Relaxed structures from a DFT study of Mn on Ga's site at the Ga core of the 90° Shockley partial in GaAs (F-43m)

They can include metastable forms and reference structures, such as a clean host or a free molecule. Learned potentials proposed many of the starting structures, and made any amorphous part.

The defect in the dipole's cell (As288Ga287Mn, charge +2, net moment 4 μB), relaxed in r2SCAN:
576
Lattice="19.6274 -19.6999 0.0151 21.968 19.6999 -0.0305 0 0 16.0337" pbc="T T T"
Ga 22.741 -15.993 0.008
As 15.683 -13.538 0.009
Ga 18.003 -12.715 0.01
As 10.98 -10.265 0.021
As 17.97 -10.254 0.007
Ga 20.288 -9.437 0.005
As 20.323 -6.978 0.003
As 27.2 -6.977 -0.001
Ga 22.64 -6.152 0
Ga 29.505 -6.193 0.018
Ga 8.62 -6.119 0.015
As 22.759 -3.692 -0.004
As 29.563 -3.737 0.011
As 8.559 -3.647 0.019
Ga 3.843 -2.865 0.011
As 3.542 -0.406 0.037
Ga 14.316 0.64 0.015
As 35.451 2.822 0.001
As 7.645 2.912 0
As 21.128 2.872 -0.01
Ga 16.617 3.743 -0.007
Ga 23.467 3.712 -0.011
Ga 37.764 3.706 -0.015
As 30.6 6.098 0.029
As 16.686 6.179 0.001
As 23.578 6.166 -0.005
Ga 32.939 6.945 -0.002
Ga 18.994 6.985 -0.005
Ga 25.912 6.978 -0.001
As 12.138 9.431 -0.006
As 19.019 9.432 0
As 25.952 9.441 -0.004
Ga 14.435 10.218 0.027
Ga 21.321 10.264 -0.008
Ga 28.28 10.262 0.009
As 21.291 12.72 -0.012
As 28.267 12.733 -0.006
Ga 16.695 13.468 -0.011
Ga 23.596 13.546 -0.015
As 23.501 16.004 -0.026
Ga 18.86 16.797 -0.023
Ga 8.114 0.472 0.075
Ga 30.586 3.614 0.083
As 14.409 12.653 0.069
Ga 31.876 -3.013 0.214
As 32.435 -0.625 0.723
As 34.73 -0.618 1.737
As 12.245 -3.639 1.919
As 28.786 -0.473 1.946
Ga 24.317 0.429 1.927
Ga 11.059 0.677 1.912
As 16.994 -16.82 2.005
Ga 19.298 -15.987 2.009
As 19.175 -13.536 2.009
As 26.041 -13.489 1.995
Ga 14.473 -12.755 2.015
Ga 21.478 -12.714 2.007
As 14.466 -10.272 2.01
As 21.44 -10.259 2.005
As 28.299 -10.224 1.999
Ga 30.614 -9.492 2.006
Ga 9.814 -9.415 2.03
Ga 16.8 -9.445 2.013
Ga 23.74 -9.431 2.005
As 30.607 -7.068 2.009
As 16.839 -6.974 2.016
As 23.767 -6.979 2.003
As 9.826 -6.922 2.02
Ga 19.176 -6.16 2.007
Ga 26.07 -6.165 2
Ga 12.179 -6.118 1.97
As 5.051 -3.665 2.026
As 19.299 -3.696 2.009
As 26.162 -3.711 1.996
Ga 35.112 -3.035 2.006
Ga 14.651 -2.881 1.976
Ga 21.638 -2.861 1.996
Ga 28.468 -2.929 2.011
Ga 7.373 -2.792 2.048
As 15.064 -0.425 2.034
As 21.955 -0.412 1.975
Ga 4.699 0.435 2.045
Ga 17.432 0.424 1.995
Ga 39.299 0.429 1.956
As 4.249 2.875 2.001
As 17.685 2.872 1.998
As 24.627 2.874 1.982
As 10.886 3.067 1.979
Ga 34.159 3.565 2.006
Ga 20.009 3.702 1.994
Ga 27.004 3.668 1.994
Ga 6.489 3.777 1.98
Ga 13.201 3.795 2.034
As 27.083 6.136 1.997
As 34.102 6.065 1.993
As 13.253 6.22 2.005
As 20.118 6.154 2
Ga 29.433 6.933 2.039
Ga 15.563 6.98 2.014
Ga 22.432 6.989 1.998
Ga 8.684 7.056 1.971
As 15.576 9.416 2.025
As 22.473 9.446 1.998
As 29.46 9.421 2.013
Ga 17.87 10.238 2.006
Ga 24.79 10.272 1.998
As 17.837 12.686 2.004
As 24.772 12.735 1.993
Ga 20.124 13.523 1.992
Ga 27.092 13.569 1.999
As 20.019 15.977 1.979
Ga 22.301 16.816 1.973
As 21.997 19.275 1.957
Ga 32.894 -6.295 2.115
As 31.708 2.768 2.135
As 32.858 -3.867 2.239
As 7.114 -0.323 2.165
Ga 31.033 0.396 2.45
As 11.778 -0.439 3.899
As 38.096 -0.431 3.901
Ga 27.637 0.406 3.9
Ga 35.707 0.412 3.873
As 20.445 -16.826 4.013
Ga 22.73 -15.99 4.02
As 15.68 -13.55 4.013
As 22.617 -13.541 4.014
Ga 18.002 -12.724 4.012
Ga 24.9 -12.708 4.014
As 10.982 -10.279 4.027
As 17.972 -10.264 4.012
As 24.861 -10.265 4.01
Ga 27.15 -9.455 4.007
Ga 13.308 -9.419 4.014
Ga 20.289 -9.443 4.009
As 20.325 -6.984 4.007
As 27.154 -7.027 4.008
As 13.329 -6.932 4.004
Ga 29.466 -6.325 4.012
Ga 22.638 -6.154 4.004
Ga 15.679 -6.128 4.017
Ga 8.668 -6.039 4.031
As 29.46 -3.912 4
As 36.246 -3.767 4.027
As 15.773 -3.652 4.027
As 22.753 -3.697 3.999
As 8.68 -3.526 4.036
Ga 3.796 -2.877 4.012
Ga 11.146 -2.854 3.964
Ga 18.154 -2.86 4.009
Ga 25.069 -2.872 3.995
As 3.472 -0.42 3.987
As 18.464 -0.41 4.04
As 25.333 -0.419 3.969
Ga 1.146 0.422 3.977
Ga 20.836 0.424 3.996
As 28.142 2.827 4.021
As 14.288 2.896 4.003
As 21.135 2.871 3.994
As 35.423 2.852 3.992
As 7.553 3.013 4.013
Ga 16.595 3.704 4.013
Ga 23.475 3.703 3.988
Ga 37.762 3.693 3.973
Ga 9.797 3.894 4.031
As 16.677 6.15 4.015
As 23.587 6.163 3.996
As 9.826 6.301 3.976
Ga 32.94 6.928 4.007
Ga 12.132 7.032 4.012
Ga 18.982 6.969 4.006
Ga 25.921 6.982 3.998
As 19.012 9.417 4.006
As 12.131 9.455 4.01
As 25.966 9.451 3.998
Ga 14.441 10.203 4.039
Ga 21.312 10.253 4.003
Ga 28.298 10.285 4.009
As 21.278 12.707 3.997
As 28.303 12.77 4
Ga 16.695 13.484 4.016
Ga 23.58 13.531 3.993
As 23.469 15.986 3.981
Ga 18.862 16.817 3.975
Ga 14.058 0.457 4.083
Ga 30.569 3.605 4.131
As 30.594 6.089 4.071
As 14.427 12.629 4.077
Ga 31.67 -3.04 4.242
Ga 8.084 0.632 4.288
As 31.153 -0.637 4.77
Ga 10.269 0.628 5.452
As 28.847 -0.62 5.758
As 34.791 -0.481 5.923
Ga 39.261 0.416 5.919
As 10.927 2.952 5.946
As 21.989 19.282 5.948
As 16.965 -16.83 6.013
Ga 19.275 -15.999 6.016
As 19.162 -13.545 6.02
As 26.034 -13.491 6.033
Ga 14.513 -12.718 6.021
Ga 21.465 -12.721 6.02
As 14.489 -10.251 6.013
As 21.43 -10.266 6.017
As 28.299 -10.226 6.015
Ga 30.608 -9.471 6.032
Ga 9.816 -9.419 6.03
Ga 16.817 -9.432 6.014
Ga 23.728 -9.438 6.013
As 16.853 -6.968 6.009
As 23.753 -6.989 6.012
As 30.605 -7.044 6.037
As 9.827 -6.927 6.03
Ga 19.185 -6.155 6.01
Ga 26.055 -6.192 6.013
Ga 12.173 -6.091 6.025
As 4.997 -3.711 6.012
As 19.306 -3.696 6.004
As 26.123 -3.748 6.009
As 12.228 -3.6 6.04
Ga 28.425 -3.023 5.985
Ga 21.643 -2.862 6.003
Ga 35.088 -2.944 6.015
Ga 7.296 -2.825 6.017
As 21.945 -0.413 6.002
Ga 4.463 0.418 6.037
Ga 24.278 0.44 5.988
As 4.22 2.878 6.017
As 17.693 2.865 6.015
As 24.604 2.882 6.003
Ga 13.214 3.748 6.011
Ga 20.012 3.693 6.003
Ga 26.967 3.694 5.997
Ga 34.241 3.681 6.036
Ga 6.47 3.772 6.035
As 20.119 6.149 6.007
As 34.158 6.142 6.01
As 13.252 6.185 6
As 27.07 6.154 6.011
Ga 8.685 7.047 5.996
Ga 15.554 6.972 6.023
Ga 22.432 6.977 6.002
Ga 29.417 6.96 6.047
As 15.575 9.41 6.039
As 22.467 9.433 6.004
As 29.454 9.436 6.021
Ga 17.872 10.226 6.011
Ga 24.783 10.251 6.003
As 17.844 12.669 6.008
As 24.752 12.71 5.996
Ga 20.123 13.529 5.999
Ga 27.066 13.533 5.997
As 20.014 15.986 5.985
Ga 22.296 16.822 5.983
Ga 32.903 -6.285 6.091
Ga 14.634 -2.801 6.056
As 6.741 -0.41 6.051
Ga 17.324 0.422 6.067
As 31.911 2.82 6.149
As 32.873 -3.852 6.17
As 14.938 -0.346 6.193
Ga 32.56 0.44 6.455
As 10.136 -0.414 7.68
Ga 10.807 -2.802 7.936
As 25.491 -0.416 7.927
Ga 27.891 0.419 7.891
Ga 35.946 0.386 7.881
As 20.429 -16.829 8.026
Ga 22.712 -15.99 8.028
As 15.684 -13.541 8.03
As 22.619 -13.535 8.026
Ga 18.004 -12.717 8.028
Ga 24.896 -12.67 8.024
As 10.982 -10.269 8.037
As 17.971 -10.257 8.023
As 24.875 -10.228 8.021
Ga 13.315 -9.437 8.02
Ga 20.288 -9.437 8.022
Ga 27.173 -9.415 8.018
As 13.356 -6.962 8.004
As 20.323 -6.977 8.018
As 27.198 -6.972 8.02
Ga 15.7 -6.151 8.017
Ga 22.639 -6.15 8.017
Ga 29.505 -6.192 8.035
Ga 8.592 -6.145 8.031
As 36.238 -3.792 8.004
As 8.501 -3.686 8.024
As 15.821 -3.689 8.015
As 22.758 -3.689 8.011
As 29.565 -3.736 8.027
Ga 3.806 -2.878 8.026
Ga 18.18 -2.872 8.015
Ga 25.078 -2.857 8.007
As 18.502 -0.425 8.023
As 38.249 -0.437 7.966
Ga 1.102 0.414 8.026
Ga 7.857 0.403 8.04
Ga 20.831 0.424 8.001
As 35.452 2.82 8.019
As 7.621 2.883 7.997
As 21.129 2.87 8.013
As 28.178 2.856 7.979
As 14.357 3.002 8.016
Ga 23.464 3.708 8.009
Ga 37.764 3.702 8.005
Ga 9.851 3.804 7.956
Ga 16.637 3.761 8.015
As 30.599 6.097 8.045
As 9.83 6.231 7.976
As 16.708 6.192 8.023
As 23.575 6.161 8.012
Ga 32.939 6.942 8.015
Ga 12.128 7.003 8
Ga 19.004 6.996 8.013
Ga 25.908 6.97 8.017
As 12.131 9.428 8.006
As 19.023 9.44 8.018
As 25.944 9.43 8.013
Ga 14.43 10.216 8.043
Ga 28.27 10.245 8.025
Ga 21.321 10.264 8.009
As 21.282 12.717 8.005
As 28.244 12.709 8.008
Ga 16.694 13.468 8.006
Ga 23.584 13.536 8.002
As 23.474 15.991 7.991
Ga 18.861 16.799 7.995
As 3.439 -0.426 8.071
Ga 30.585 3.613 8.099
As 14.408 12.652 8.085
Ga 31.878 -3.013 8.23
Ga 13.853 0.624 8.254
As 32.438 -0.625 8.74
Ga 11.603 0.637 9.276
As 34.734 -0.618 9.756
As 12.228 -3.58 9.89
Ga 24.326 0.43 9.941
As 10.968 2.955 9.92
As 16.99 -16.822 10.031
Ga 19.292 -15.988 10.035
As 19.173 -13.536 10.031
As 26.044 -13.502 10.009
Ga 14.473 -12.757 10.034
Ga 21.474 -12.713 10.029
As 14.467 -10.274 10.03
As 21.438 -10.258 10.025
As 28.302 -10.242 10.012
Ga 30.611 -9.493 10.019
Ga 9.817 -9.411 10.043
Ga 16.802 -9.447 10.028
Ga 23.737 -9.428 10.027
As 30.606 -7.069 10.025
As 16.843 -6.979 10.028
As 23.766 -6.976 10.022
As 9.83 -6.92 10.027
Ga 19.178 -6.162 10.024
Ga 26.069 -6.162 10.02
Ga 12.174 -6.069 9.969
As 5.017 -3.692 10.037
As 19.304 -3.7 10.024
As 26.161 -3.707 10.013
Ga 35.113 -3.036 10.024
Ga 21.641 -2.861 10.013
Ga 28.468 -2.929 10.027
Ga 14.659 -2.817 9.992
As 28.784 -0.473 9.96
As 21.972 -0.413 9.986
Ga 17.44 0.417 10.045
Ga 39.296 0.428 9.994
As 4.239 2.876 10.012
As 17.698 2.868 10.021
As 24.628 2.875 10.002
Ga 34.159 3.565 10.024
Ga 20.008 3.7 10.019
Ga 27.005 3.669 10.012
Ga 6.491 3.759 9.972
Ga 13.203 3.848 9.976
As 27.084 6.136 10.015
As 34.102 6.064 10.011
As 20.121 6.153 10.018
As 13.268 6.259 10.017
Ga 8.694 7.031 9.975
Ga 15.574 7 10.024
Ga 22.431 6.986 10.017
As 15.584 9.431 10.042
As 22.469 9.442 10.016
As 29.461 9.42 10.029
Ga 17.875 10.248 10.023
Ga 24.784 10.262 10.016
As 17.839 12.693 10.023
As 24.758 12.722 10.009
Ga 20.125 13.526 10.012
Ga 27.075 13.547 10.014
As 20.018 15.979 10.001
Ga 22.3 16.816 9.999
As 21.995 19.275 10.014
Ga 32.893 -6.296 10.132
Ga 7.335 -2.843 10.063
As 6.961 -0.392 10.138
As 15.13 -0.396 10.071
Ga 4.599 0.428 10.062
Ga 29.434 6.934 10.056
As 31.708 2.769 10.152
As 32.858 -3.867 10.256
Ga 31.032 0.396 10.465
As 11.512 -0.321 11.607
Ga 11.143 -2.75 11.929
As 38.09 -0.432 11.931
Ga 27.64 0.406 11.917
Ga 35.703 0.412 11.895
As 20.454 -16.826 12.037
Ga 22.74 -15.991 12.036
As 15.679 -13.55 12.033
As 22.623 -13.542 12.033
Ga 18 -12.723 12.032
Ga 24.91 -12.716 12.027
As 10.981 -10.274 12.042
As 17.971 -10.264 12.03
As 24.865 -10.271 12.027
Ga 27.156 -9.463 12.018
Ga 13.302 -9.403 12.024
Ga 20.288 -9.443 12.029
As 20.325 -6.985 12.025
As 27.155 -7.032 12.023
As 13.323 -6.911 12.004
Ga 29.466 -6.327 12.029
Ga 22.638 -6.152 12.023
Ga 15.681 -6.136 12.026
Ga 8.67 -6.042 12.034
As 29.459 -3.914 12.016
As 36.246 -3.766 12.048
As 15.778 -3.669 12.023
As 22.755 -3.696 12.017
As 8.695 -3.538 12.026
Ga 3.81 -2.881 12.04
Ga 18.159 -2.869 12.025
Ga 25.07 -2.869 12.014
As 18.539 -0.425 12.04
As 25.337 -0.417 11.987
Ga 1.168 0.423 12.032
Ga 13.873 0.444 11.995
Ga 20.884 0.424 12.018
As 28.144 2.828 12.039
As 14.25 2.891 11.973
As 21.143 2.873 12.017
As 35.422 2.853 12.012
As 7.608 2.991 11.987
Ga 16.561 3.694 12.01
Ga 23.48 3.706 12.01
Ga 37.761 3.693 11.996
Ga 9.878 3.82 11.959
As 16.673 6.145 12.025
As 9.845 6.249 11.966
As 23.59 6.165 12.015
Ga 32.94 6.932 12.024
Ga 12.13 7.042 12.014
Ga 18.978 6.967 12.018
Ga 25.923 6.984 12.017
As 19.013 9.417 12.022
As 12.129 9.462 12.026
As 25.967 9.452 12.016
Ga 21.312 10.253 12.02
Ga 28.298 10.286 12.025
As 21.281 12.709 12.016
As 28.304 12.769 12.012
Ga 16.695 13.485 12.035
Ga 23.584 13.533 12.013
As 23.478 15.989 12.004
Ga 18.862 16.817 11.997
As 3.509 -0.42 12.067
Ga 8.133 0.59 12.052
Ga 30.569 3.606 12.148
As 30.594 6.092 12.089
Ga 14.441 10.205 12.053
As 14.427 12.631 12.095
Ga 31.67 -3.041 12.259
As 31.151 -0.637 12.785
Mn 10.276 0.583 13.51
As 28.847 -0.621 13.776
As 34.782 -0.482 13.94
Ga 39.265 0.419 13.944
Ga 13.161 3.77 13.944
As 16.972 -16.827 14.032
Ga 19.283 -15.997 14.037
As 19.165 -13.543 14.038
As 26.058 -13.506 14.038
Ga 14.509 -12.712 14.036
Ga 21.47 -12.722 14.037
As 21.432 -10.267 14.035
As 14.484 -10.244 14.024
As 28.307 -10.24 14.022
Ga 30.611 -9.472 14.049
Ga 9.818 -9.411 14.047
Ga 16.815 -9.434 14.031
Ga 23.731 -9.441 14.027
As 16.851 -6.972 14.023
As 23.754 -6.991 14.029
As 9.83 -6.917 14.04
Ga 19.184 -6.16 14.028
Ga 26.056 -6.195 14.028
Ga 12.168 -6.064 14.022
As 5.047 -3.681 14.033
As 19.31 -3.702 14.021
As 26.123 -3.75 14.026
As 12.205 -3.567 14.027
Ga 28.424 -3.024 14.001
Ga 14.623 -2.868 14.049
Ga 21.648 -2.864 14.023
Ga 35.085 -2.945 14.033
Ga 7.373 -2.829 14.024
As 14.988 -0.409 14.008
As 21.969 -0.416 14.029
Ga 17.39 0.425 14.018
Ga 24.294 0.441 14.012
As 4.264 2.883 14.025
As 17.675 2.871 14.018
As 24.611 2.884 14.022
As 10.904 2.954 13.974
Ga 20.006 3.698 14.018
Ga 26.972 3.697 14.016
Ga 6.522 3.752 14.024
As 34.156 6.145 14.027
As 13.251 6.201 14.01
As 20.117 6.152 14.022
As 27.073 6.157 14.029
Ga 8.708 7.028 13.982
Ga 15.553 6.977 14.026
Ga 22.434 6.982 14.019
As 22.473 9.44 14.022
As 29.456 9.442 14.038
Ga 17.873 10.227 14.026
Ga 24.792 10.263 14.02
As 17.847 12.671 14.026
As 24.77 12.726 14.015
Ga 20.126 13.53 14.017
Ga 27.09 13.554 14.013
As 20.021 15.988 14.005
Ga 22.305 16.824 14.006
As 21.997 19.282 13.982
As 30.605 -7.045 14.056
Ga 32.902 -6.285 14.109
As 7.024 -0.372 14.081
Ga 4.637 0.441 14.061
Ga 34.238 3.683 14.053
Ga 29.419 6.965 14.065
As 15.576 9.413 14.055
As 32.871 -3.853 14.188
As 31.909 2.821 14.166
Ga 32.554 0.441 14.473
As 10.616 -0.351 15.867
Ga 27.894 0.419 15.911
Ga 35.938 0.388 15.895
Ga 9.851 3.867 15.942
As 20.453 -16.826 16.038
As 22.631 -13.538 16.038
Ga 24.909 -12.677 16.028
As 24.88 -10.234 16.031
Ga 13.312 -9.431 16.032
Ga 27.178 -9.421 16.024
As 13.347 -6.954 16.009
Ga 15.697 -6.162 16.032
As 36.236 -3.793 16.02
As 15.821 -3.698 16.023
Ga 18.184 -2.878 16.027
Ga 25.079 -2.859 16.024
Ga 10.893 -2.807 16.026
As 18.497 -0.428 16.018
As 25.496 -0.418 15.952
As 38.237 -0.439 15.977
Ga 1.164 0.42 16.029
Ga 20.836 0.425 16.013
As 28.181 2.856 15.997
As 14.264 3.028 16.01
As 9.833 6.276 16.007
Ga 12.138 7.008 16.016
